RbCaInP2 (P-4m2)

The formula and the starting structure were drawn at random, so another structure may well be more stable.

PBEsol: plane-wave DFT (VASP), gave the structure
G0W0@PBE: many-body GW (ABINIT), at the PBEsol geometry
MACE-MPA-0: machine-learned potential, relaxed for itself
r2SCAN+D3(BJ): meta-GGA DFT (GPAW), at the PBEsol geometry

Computing times, on virtual CPUs of a shared server
Method | k-points | One run
PBEsol (VASP) | 5×5×3 | not given
r2SCAN+D3(BJ) (GPAW) | 5×5×3 | 80 s on 2 CPUs
HSE06@PBE (GPAW) | 3×3×2 | 28 s on 2 CPUs
G0W0@PBE (ABINIT) | 2×2×2 | not given
MACE-MPA-0 | n/a | under 1 s on 1 CPU
One run is the wall time to compute the 5-atom cell from scratch, at fixed geometry with those k-points, plus any analysis of its bands, orbitals and charges, which differs between methods.

A machine-learned potential finds that this structure, once disturbed, distorts and gains at least 17 meV per atom. The G0W0@PBE gap is rough, as its k-mesh is coarse. The formation energy's elemental references include orthorhombic P.

The crystal is tetragonal, P-4m2 (No. 115), with a = 4.621 Å, c = 7.791 Å. Its sites are P 2g (1/2, 0, 0.186); Ca 1b (1/2, 1/2, 0); Rb 1d (0, 0, 1/2); In 1a (0, 0, 0).

At 0 K, PBEsol finds almost no stiffness against one strain.

Property | Method and value
Band gap (eV) | PBEsol gives 0.81, G0W0@PBE gives 1.61, r2SCAN+D3(BJ) gives 1.17
Formation energy (eV/atom) | PBEsol gives −0.532, MACE-MPA-0 gives −0.536
Volume per atom (Å³) | PBEsol gives 33.27, MACE-MPA-0 gives 34.34
Harmonic-mean electron mass (m_e) | PBEsol gives 0.203
Highest TO phonon at Γ (cm⁻¹) | PBEsol gives 319, MACE-MPA-0 gives 271

In PBEsol the gap is indirect; the valence edge is mainly P p.